Relaxed structures: P4/mbm YB4(100) on F-43m SiGe(110)

3 cells of YB4(100) on 4 of SiGe(110), with [001] along [1-10]; the film is strained by +3.9% and −2.6% in the plane and −0.3% along its normal. The learned potential PET-MAD placed the film on the substrate, for up to three pairs of terminations. DFT then relaxed up to 6 Å on each side of the interface, with the rest of the substrate held and the rest of the film rigid, and the same atoms of each slab alone.

The interface (96 B, 48 Ge, 8 H, 48 Si and 24 Y atoms), relaxed in r2SCAN+rVV10:
224
Lattice="3.9106 0 0 0 22.122 0 0 0 51.2" pbc="T T F"
H 0.014 0.519 6.78
H 1.962 3.64 6.75
H 0.014 6.05 6.78
H 1.962 9.171 6.75
H 0.014 11.581 6.78
H 1.962 14.701 6.75
H 0.014 17.111 6.78
H 1.962 20.232 6.75
Si 0.007 1.399 7.988
Ge 1.963 2.748 8.003
Si 0.007 6.929 7.988
Ge 1.963 8.278 8.003
Si 0.007 12.46 7.988
Ge 1.963 13.809 8.003
Si 0.007 17.99 7.988
Ge 1.963 19.339 8.003
Ge 0.007 0.002 9.923
Si 1.961 4.153 9.922
Ge 0.007 5.533 9.923
Si 1.961 9.684 9.922
Ge 0.007 11.063 9.923
Si 1.961 15.214 9.922
Ge 0.007 16.594 9.923
Si 1.961 20.745 9.922
Si 0.003 1.384 11.875
Ge 1.959 2.766 11.877
Si 0.003 6.914 11.875
Ge 1.959 8.297 11.877
Si 0.003 12.445 11.875
Ge 1.959 13.828 11.877
Si 0.003 17.975 11.875
Ge 1.959 19.358 11.877
Ge 0 0 13.831
Si 1.955 4.148 13.831
Ge 0 5.53 13.831
Si 1.955 9.678 13.831
Ge 0 11.061 13.831
Si 1.955 15.209 13.831
Ge 0 16.591 13.831
Si 1.955 20.739 13.831
Si 0 1.383 15.787
Ge 1.955 2.765 15.787
Si 0 6.913 15.787
Ge 1.955 8.296 15.787
Si 0 12.444 15.787
Ge 1.955 13.826 15.787
Si 0 17.974 15.787
Ge 1.955 19.357 15.787
Ge 0 0 17.742
Si 1.955 4.148 17.742
Ge 0 5.53 17.742
Si 1.955 9.678 17.742
Ge 0 11.061 17.742
Si 1.955 15.209 17.742
Ge 0 16.591 17.742
Si 1.955 20.739 17.742
Si 0 1.383 19.697
Ge 1.955 2.765 19.697
Si 0 6.913 19.697
Ge 1.955 8.296 19.697
Si 0 12.444 19.697
Ge 1.955 13.826 19.697
Si 0 17.974 19.697
Ge 1.955 19.357 19.697
Ge 0 0 21.653
Si 1.955 4.148 21.653
Ge 0 5.53 21.653
Si 1.955 9.678 21.653
Ge 0 11.061 21.653
Si 1.955 15.209 21.653
Ge 0 16.591 21.653
Si 1.955 20.739 21.653
Si 0 1.383 23.608
Ge 1.955 2.765 23.608
Si 0 6.913 23.608
Ge 1.955 8.296 23.608
Si 0 12.444 23.608
Ge 1.955 13.826 23.608
Si 0 17.974 23.608
Ge 1.955 19.357 23.608
Si 1.988 9.784 25.447
Ge 0.038 5.424 25.526
Ge 0.019 16.551 25.472
Ge 0.04 11.141 25.585
Si 1.982 15.193 25.559
Si 1.909 20.736 25.627
Ge 3.869 0.042 25.707
Si 1.988 4.037 25.652
Ge 2.028 8.252 27.185
Si 0.046 6.933 27.337
Si 3.816 17.879 27.411
Ge 1.888 19.254 27.544
Si 0.185 12.518 27.572
Ge 2.164 13.949 27.65
Ge 1.937 2.796 27.807
Si 3.909 1.309 27.88
Ge 3.394 15.976 28.814
Si 2.19 9.533 29.114
Ge 0.454 11.066 29.412
Si 1.816 4.62 29.51
Ge 3.802 6.132 29.562
Si 1.988 20.281 29.7
Ge 0.173 21.831 29.923
Si 1.384 15.172 29.991
B 1.112 11.62 31.341
B 1.397 19.159 31.345
Y 3.235 2.245 31.383
B 1.365 4.207 31.439
Y 3.272 17.021 31.443
Y 3.311 9.287 31.552
B 1.299 14.903 32.028
B 1.147 0.167 32.053
B 1.306 7.427 32.34
B 1.242 13.135 32.29
B 1.316 5.744 32.413
B 1.298 20.592 32.392
B 2.387 11.868 32.511
B 0.159 4.489 32.632
B 0.055 11.878 32.617
B 0.17 19.325 32.579
B 2.493 19.334 32.64
B 2.486 4.481 32.67
B 1.33 18.034 32.836
B 1.31 3.198 32.905
B 1.262 10.594 32.86
B 1.221 1.468 33.195
B 1.308 16.25 33.191
B 1.3 8.852 33.255
B 1.246 12.125 33.836
B 1.309 4.718 33.915
Y 3.218 14.19 33.851
B 1.313 19.554 33.883
Y 3.235 21.564 33.902
Y 3.265 6.701 33.976
B 1.286 1.07 34.893
Y 3.265 3.093 34.89
B 1.287 8.455 34.922
Y 3.234 10.504 34.892
B 1.293 15.851 34.885
Y 3.259 17.867 34.864
B 1.299 12.494 35.53
B 1.284 5.115 35.575
B 1.283 19.867 35.566
B 1.294 6.872 35.909
B 1.291 14.255 35.866
B 1.29 21.622 35.884
B 2.452 0.772 36.142
B 0.132 15.53 36.137
B 2.455 15.53 36.139
B 0.131 0.776 36.151
B 2.454 8.147 36.152
B 0.129 8.155 36.156
B 1.292 2.059 36.429
B 1.287 9.436 36.439
B 1.297 16.815 36.416
B 1.293 3.801 36.764
B 1.293 11.175 36.764
B 1.293 18.549 36.764
B 1.294 0.513 37.404
B 1.294 7.887 37.404
B 1.294 15.261 37.404
Y 3.247 5.831 37.455
Y 3.247 13.205 37.455
Y 3.247 20.579 37.455
Y 3.247 2.138 38.389
B 1.292 4.2 38.439
Y 3.247 9.512 38.389
B 1.292 11.575 38.439
Y 3.247 16.886 38.389
B 1.292 18.948 38.439
B 1.295 0.118 39.08
B 1.295 7.492 39.08
B 1.295 14.866 39.08
B 1.293 5.748 39.415
B 1.293 13.122 39.415
B 1.293 20.496 39.415
B 0.132 4.471 39.692
B 2.454 4.471 39.69
B 0.132 11.845 39.692
B 2.454 11.844 39.69
B 0.132 19.219 39.692
B 2.454 19.218 39.69
B 1.293 3.196 39.953
B 1.293 10.57 39.953
B 1.293 17.944 39.953
B 1.293 1.457 40.311
B 1.293 8.831 40.311
B 1.293 16.205 40.311
B 1.294 4.746 40.923
B 1.294 12.12 40.923
B 1.294 19.494 40.923
Y 3.247 6.814 40.989
Y 3.247 14.188 40.989
Y 3.247 21.562 40.989
B 1.292 1.035 41.981
Y 3.246 3.048 41.974
B 1.292 8.409 41.981
Y 3.246 10.422 41.974
B 1.292 15.783 41.981
Y 3.246 17.796 41.974
B 1.289 5.116 42.622
B 1.289 12.49 42.622
B 1.289 19.864 42.622
B 1.29 6.87 42.895
B 1.29 14.244 42.895
B 1.29 21.618 42.895
B 0.134 0.783 43.276
B 2.448 0.785 43.276
B 0.134 8.158 43.276
B 2.448 8.159 43.276
B 0.134 15.532 43.276
B 2.448 15.533 43.276
B 1.289 2.04 43.599
B 1.289 3.764 43.65
B 1.289 9.414 43.599
B 1.289 11.138 43.65
B 1.289 16.788 43.599
B 1.289 18.512 43.65
Y 3.247 5.933 44.443
Y 3.247 13.307 44.443
Y 3.247 20.681 44.443
B 1.292 0.372 44.465
B 1.292 7.746 44.465
B 1.292 15.12 44.465

The strained slab of P4/mbm YB4(100) alone (96 B and 24 Y atoms), relaxed in r2SCAN+rVV10:
120
Lattice="3.9106 0 0 0 22.122 0 0 0 26.88" pbc="T T F"
Y 3.269 2.297 6.909
B 1.315 4.035 6.884
Y 3.269 9.671 6.909
B 1.315 11.409 6.884
Y 3.269 17.045 6.909
B 1.315 18.783 6.884
B 1.315 0.065 7.788
B 1.315 5.731 7.785
B 1.315 7.439 7.788
B 1.315 13.105 7.785
B 1.315 14.813 7.788
B 1.315 20.479 7.785
B 0.16 4.464 8.077
B 2.47 4.464 8.076
B 0.16 11.838 8.077
B 2.47 11.838 8.076
B 0.16 19.212 8.077
B 2.47 19.212 8.076
B 1.315 3.191 8.476
B 1.315 10.565 8.476
B 1.315 17.939 8.476
B 1.315 1.45 8.754
B 1.315 8.824 8.754
B 1.315 16.198 8.754
B 1.315 4.712 9.383
Y 3.271 6.731 9.388
B 1.315 12.086 9.382
Y 3.271 14.105 9.388
B 1.315 19.46 9.382
Y 3.271 21.479 9.388
B 1.315 1.07 10.432
Y 3.27 3.109 10.391
B 1.315 8.444 10.432
Y 3.27 10.483 10.391
B 1.315 15.817 10.432
Y 3.27 17.857 10.391
B 1.315 5.125 11.062
B 1.315 12.499 11.062
B 1.315 19.873 11.062
B 1.315 6.866 11.418
B 1.315 14.24 11.418
B 1.315 21.614 11.418
B 0.154 0.771 11.665
B 2.475 0.771 11.664
B 0.154 8.145 11.665
B 2.475 8.145 11.664
B 0.154 15.519 11.665
B 2.475 15.519 11.664
B 1.315 2.052 11.955
B 1.315 9.426 11.955
B 1.315 16.8 11.955
B 1.315 3.795 12.283
B 1.315 11.169 12.283
B 1.315 18.543 12.283
B 1.315 0.507 12.923
B 1.315 7.881 12.923
B 1.315 15.255 12.923
Y 3.269 5.825 12.974
Y 3.269 13.199 12.974
Y 3.269 20.573 12.974
Y 3.269 2.132 13.908
Y 3.269 9.506 13.908
Y 3.269 16.88 13.908
B 1.314 4.194 13.957
B 1.314 11.568 13.957
B 1.314 18.942 13.957
B 1.317 0.112 14.598
B 1.317 7.486 14.598
B 1.317 14.86 14.598
B 1.315 5.742 14.933
B 1.315 13.116 14.933
B 1.315 20.49 14.933
B 0.154 4.465 15.211
B 2.476 4.464 15.209
B 0.154 11.839 15.211
B 2.476 11.838 15.209
B 0.154 19.213 15.211
B 2.476 19.212 15.209
B 1.315 3.189 15.472
B 1.315 10.563 15.472
B 1.315 17.938 15.472
B 1.315 1.45 15.83
B 1.315 8.825 15.83
B 1.315 16.198 15.83
B 1.316 4.739 16.442
B 1.316 12.114 16.442
B 1.316 19.488 16.442
Y 3.269 6.808 16.507
Y 3.269 14.182 16.507
Y 3.269 21.556 16.507
B 1.313 1.028 17.5
Y 3.268 3.042 17.492
B 1.313 8.402 17.5
Y 3.268 10.416 17.492
B 1.313 15.777 17.5
Y 3.268 17.79 17.492
B 1.311 5.11 18.14
B 1.311 12.484 18.14
B 1.311 19.858 18.14
B 1.312 6.864 18.413
B 1.312 14.238 18.413
B 1.312 21.612 18.413
B 0.156 0.777 18.794
B 2.47 0.779 18.795
B 0.156 8.151 18.794
B 2.47 8.153 18.795
B 0.156 15.525 18.794
B 2.47 15.527 18.795
B 1.311 2.034 19.117
B 1.311 9.408 19.117
B 1.311 16.782 19.117
B 1.311 3.758 19.168
B 1.311 11.132 19.168
B 1.311 18.506 19.168
B 1.314 0.366 19.983
Y 3.269 5.927 19.962
B 1.314 7.74 19.983
Y 3.269 13.301 19.962
B 1.314 15.114 19.983
Y 3.269 20.675 19.962
